Relaxed surfaces of MgCu4Ca (F-43m)

Miller indices refer to the conventional cell with roughly a = 7.2 Å. A slab's termination, or an adsorbate's site, needn't be the most stable one. Unless it was free, the lattice is the bulk crystal's, which may come from another functional.

A (111) slab (4 Ca, 16 Cu and 4 Mg atoms), relaxed in r2SCAN with the first 8 atoms held:
24
Lattice="5.0808 0 0 -2.5404 4.4001 0 0 0 30.0536" pbc="T T F"
Cu 2.54 1.467 12.191
Mg 0 2.933 12.696
Cu 1.282 0.74 14.247
Cu 3.799 0.74 14.247
Cu 2.54 2.92 14.247
Ca 0 2.933 15.807
Cu 0 0 16.34
Mg 2.54 1.467 16.844
Ca 2.54 1.467 7.254
Cu 0 2.933 8.169
Mg 0 0 8.637
Cu 2.54 0.018 10.09
Cu 1.286 2.191 10.09
Cu 3.795 2.191 10.09
Ca 0 0 11.689
Cu 0 1.452 18.381
Cu -1.283 3.674 18.381
Cu 1.283 3.674 18.381
Ca 2.54 1.467 19.933
Cu 0 2.933 20.434
Mg 0 0 21.346
Cu 2.54 0.013 22.406
Cu 1.282 2.193 22.406
Cu 3.799 2.193 22.406

A (111) slab (8 Ca, 32 Cu and 8 Mg atoms), relaxed in r2SCAN with the first 22 atoms held:
48
Lattice="5.0808 0 0 0 8.8003 0 0 0 31.614" pbc="T T F"
Mg 0 2.933 12.163
Mg 2.54 7.334 12.163
Cu 1.282 0.74 13.714
Cu 3.799 0.74 13.714
Cu 2.54 2.92 13.714
Cu 1.259 5.14 13.714
Cu 3.822 5.14 13.714
Cu 0 7.32 13.714
Ca 0 2.933 15.274
Ca 2.54 7.334 15.274
Cu 0 0 15.807
Cu 2.54 4.4 15.807
Mg 2.54 1.467 16.311
Mg 0 5.867 16.311
Cu 0 1.453 17.862
Cu 1.282 3.673 17.862
Cu 3.799 3.673 17.862
Cu 2.54 5.854 17.862
Cu 1.259 8.074 17.862
Cu 3.822 8.074 17.862
Ca 2.54 1.467 19.423
Ca 0 5.867 19.423
Cu 0 2.924 7.741
Mg 2.54 4.232 8.073
Mg 0 0.107 8.157
Cu 0 4.467 9.544
Cu 1.287 2.174 9.6
Cu 3.794 2.174 9.6
Cu 1.275 6.633 9.552
Cu 3.806 6.633 9.552
Cu 2.54 8.776 9.595
Ca 2.54 4.42 11.143
Ca 0 8.781 11.173
Cu 2.54 1.474 11.677
Cu 0 5.862 11.666
Cu 0 2.933 19.926
Cu 2.54 7.336 19.93
Mg 2.54 4.395 20.549
Mg 0 0.001 20.585
Cu 1.238 2.233 21.982
Cu 3.843 2.233 21.982
Cu 0 4.416 21.955
Cu 1.27 6.582 21.966
Cu 3.811 6.582 21.966
Cu 2.54 8.733 22.002
Ca 2.54 4.448 23.706
Cu 2.54 1.467 23.838
Ca 0 8.723 23.784

A (311) slab (5 Ca, 20 Cu and 5 Mg atoms), relaxed in r2SCAN with the first 11 atoms held:
30
Lattice="5.0808 0 0 -2.5404 8.4256 0 0 0 25.0424" pbc="T T F"
Cu 2.54 5.348 11.033
Mg 2.54 0.766 11.843
Cu 1.282 3.45 12.106
Cu 3.799 3.45 12.106
Cu 2.54 7.667 12.126
Ca 0 6.128 12.385
Cu 0 1.518 13.199
Mg 2.54 5.362 14.009
Cu 0 3.837 14.293
Cu -1.282 8.046 14.273
Cu 1.282 8.046 14.273
Mg 0 0.135 7.575
Ca 2.54 5.282 7.675
Cu 0 6.989 7.93
Cu 1.227 2.595 7.988
Cu 3.854 2.595 7.988
Cu 2.54 0.749 8.918
Mg 0 4.635 9.599
Cu -1.296 7.239 9.94
Cu 1.296 7.239 9.94
Cu 2.54 3.15 9.974
Ca 0 1.548 10.311
Ca 2.54 2.282 14.5
Cu 0 6.157 15.392
Cu 2.54 0.074 16.341
Cu 1.278 4.225 16.318
Cu 3.803 4.225 16.318
Mg 0 1.687 16.361
Ca 2.54 6.843 16.966
Cu 2.54 2.325 17.23

A (100) slab (8 Ca, 32 Cu and 8 Mg atoms), relaxed in r2SCAN:
48
Lattice="7.1854 0 0 0 7.1854 0 0 0 29.3908" pbc="T T F"
Mg 0 0 7.782
Cu 4.632 0.762 8.607
Cu 6.423 2.553 8.607
Cu 0.762 4.632 8.607
Cu 2.553 6.423 8.607
Ca 2.11 2.11 8.855
Ca 5.075 5.075 8.855
Cu 6.326 0.859 10.299
Cu 4.53 2.655 10.3
Cu 2.655 4.53 10.3
Cu 0.859 6.326 10.299
Mg 3.593 0 11.027
Mg 0 3.593 11.027
Cu 0.938 0.938 11.995
Cu 2.676 2.676 11.984
Cu 4.509 4.509 11.984
Cu 6.248 6.248 11.995
Ca 5.403 1.783 12.93
Ca 1.783 5.403 12.93
Cu 2.698 0.915 13.784
Cu 0.915 2.698 13.784
Cu 6.27 4.488 13.784
Cu 4.488 6.27 13.784
Mg 0 0 14.705
Mg 3.593 3.593 14.686
Cu 4.508 0.895 15.607
Cu 6.29 2.677 15.607
Cu 0.895 4.508 15.607
Cu 2.677 6.29 15.607
Ca 1.81 1.81 16.461
Ca 5.375 5.375 16.461
Cu 6.269 0.917 17.407
Cu 4.531 2.655 17.396
Cu 2.655 4.531 17.396
Cu 0.917 6.269 17.407
Mg 3.593 0 18.364
Mg 0 3.593 18.364
Cu 0.937 0.937 19.09
Cu 2.733 2.733 19.092
Cu 4.452 4.452 19.092
Cu 6.248 6.248 19.09
Ca 5.703 1.482 20.536
Ca 1.482 5.703 20.536
Cu 2.83 1.04 20.784
Cu 1.04 2.83 20.784
Cu 6.146 4.355 20.784
Cu 4.355 6.146 20.784
Mg 3.593 3.593 21.609

A (110) slab (5 Ca, 20 Cu and 5 Mg atoms), relaxed in r2SCAN:
30
Lattice="5.0808 0 0 0 7.1854 0 0 0 27.6991" pbc="T T F"
Cu 0 2.623 7.784
Ca 0 5.517 8.396
Mg 2.54 3.385 8.704
Cu 1.293 0.927 8.973
Cu 3.788 0.927 8.973
Cu 2.54 6.242 10.004
Cu 0 2.762 10.11
Mg 0 7.102 11.227
Cu 1.274 4.539 11.265
Cu 3.807 4.539 11.265
Ca 2.54 1.799 11.418
Cu 0 2.722 12.609
Cu 2.54 6.272 12.565
Cu 1.242 0.901 13.85
Cu 3.839 0.901 13.85
Mg 2.54 3.656 13.85
Ca 0 5.409 13.85
Cu 0 2.722 15.09
Cu 2.54 6.272 15.134
Ca 2.54 1.799 16.281
Cu 1.274 4.539 16.435
Cu 3.807 4.539 16.435
Mg 0 7.102 16.472
Cu 0 2.762 17.59
Cu 2.54 6.242 17.695
Cu 1.293 0.927 18.726
Cu 3.788 0.927 18.726
Mg 2.54 3.385 18.996
Ca 0 5.517 19.303
Cu 0 2.623 19.915

A (331) slab (7 Ca, 28 Cu and 7 Mg atoms), relaxed in r2SCAN with the first 15 atoms held:
42
Lattice="5.0808 0 0 2.5404 11.0735 0 0 0 26.3437" pbc="T T F"
Cu 1.282 5.545 11.423
Cu 3.799 5.545 11.423
Cu 5.081 11.068 11.438
Ca 2.54 2.914 12.043
Cu 2.54 7.566 12.24
Mg 5.081 1.166 12.455
Cu 5.081 4.074 13.087
Cu 3.822 9.624 13.072
Cu 6.34 9.624 13.072
Ca 5.081 6.994 13.692
Cu 2.54 0.572 13.888
Mg 2.54 5.245 14.104
Cu 1.259 2.631 14.72
Cu 3.822 2.631 14.72
Cu 2.54 8.154 14.735
Mg 5.081 0.05 7.733
Cu 5.081 2.853 8.345
Cu 3.786 8.581 8.343
Cu 6.375 8.581 8.343
Ca 5.081 5.858 8.417
Mg 2.54 3.794 9.039
Cu 5.081 10.535 8.978
Cu 1.273 1.427 9.806
Cu 3.807 1.427 9.806
Cu 2.54 6.916 9.763
Ca 2.54 9.872 10.496
Cu 5.081 3.544 10.612
Mg 5.081 8.046 10.755
Ca 5.081 0.013 15.297
Cu 5.081 4.622 15.487
Mg 5.081 9.28 15.812
Cu 2.54 1.183 16.327
Cu 3.806 6.738 16.346
Cu 6.356 6.738 16.346
Cu 2.54 8.706 17.137
Ca 2.54 4.147 17.222
Mg 5.081 2.18 17.762
Cu 5.081 5.199 17.79
Cu 3.796 10.679 17.87
Cu 6.365 10.679 17.87
Cu 2.54 1.504 18.648
Ca 5.081 8.039 18.743

A (210) slab (7 Ca, 28 Cu and 7 Mg atoms), relaxed in r2SCAN with the first 15 atoms held:
42
Lattice="7.1854 0 0 -3.5927 8.0335 0 0 0 25.8689" pbc="T T F"
Mg 3.593 3.213 11.129
Cu 6.279 1.997 11.534
Cu -2.686 6.022 11.519
Ca 1.796 0.803 11.932
Cu 0.906 3.619 12.345
Cu 2.686 7.643 12.33
Mg 0 6.427 12.735
Cu 4.499 1.201 13.126
Cu 2.686 5.211 13.141
Ca -1.796 4.017 13.539
Cu 2.686 2.823 13.937
Cu -2.686 6.832 13.951
Mg 0 1.607 14.342
Cu 2.686 0.391 14.747
Cu 0.906 4.415 14.733
Cu 0.981 2.189 7.725
Cu 2.618 5.961 7.807
Mg 0.067 4.947 7.996
Ca 5.286 2.351 8.397
Cu 2.678 3.665 8.545
Cu 0.915 7.532 8.502
Cu 2.705 1.188 9.18
Cu 4.539 5.191 9.159
Mg -3.387 7.965 9.189
Cu -0.935 6.803 9.924
Cu 0.849 2.788 9.97
Ca 1.829 5.684 10.421
Cu 4.511 0.463 10.748
Cu -0.917 4.394 10.708
Ca 1.82 7.207 15.04
Cu 4.426 1.999 15.485
Cu -0.96 6.04 15.553
Mg 3.56 4.76 15.973
Cu -0.89 3.639 16.322
Cu -2.62 7.64 16.381
Cu 6.257 1.144 16.958
Cu 0.846 5.352 17.033
Ca 1.639 2.477 17.216
Mg 3.773 0.011 17.49
Cu 4.573 2.709 17.716
Cu 2.675 6.8 17.651
Ca -1.798 5.484 18.46

A (211) slab (7 Ca, 28 Cu and 7 Mg atoms), relaxed in r2SCAN with the first 18 atoms held:
42
Lattice="5.0808 0 0 0 12.4455 0 0 0 24.547" pbc="T T F"
Ca 0 1.037 10.443
Mg 0 4.148 10.443
Cu 0 8.801 10.443
Cu 2.54 2.598 10.457
Cu 1.259 6.746 11.17
Cu 3.822 6.746 11.17
Mg 2.54 0 11.91
Cu 2.54 4.653 11.91
Ca 2.54 9.334 11.91
Cu 0 10.895 11.923
Cu 1.282 2.598 12.637
Cu 3.799 2.598 12.637
Cu 0 0.504 13.377
Ca 0 5.186 13.377
Cu 2.54 6.746 13.39
Mg 0 8.297 13.377
Cu 1.259 10.895 14.104
Cu 3.822 10.895 14.104
Ca 0 9.135 7.259
Mg 0 0.035 7.556
Cu 2.54 10.832 7.679
Cu 0 4.564 7.857
Cu 1.246 2.509 8.333
Cu 3.835 2.509 8.333
Ca 2.54 5.259 8.751
Cu 2.54 0.486 8.921
Cu 0 6.758 9.042
Mg 2.54 8.401 9.072
Cu 1.243 10.874 9.704
Cu 3.838 10.874 9.704
Ca 2.54 1.07 14.828
Cu 0 2.585 14.81
Cu 2.54 8.805 14.86
Mg 2.54 4.325 15.17
Cu 1.254 6.757 15.463
Cu 3.827 6.757 15.463
Cu 0 4.725 16.177
Cu 2.54 10.923 16.161
Mg 0 0.073 16.419
Ca 0 9.2 16.549
Cu 1.273 2.65 16.855
Cu 3.808 2.65 16.855
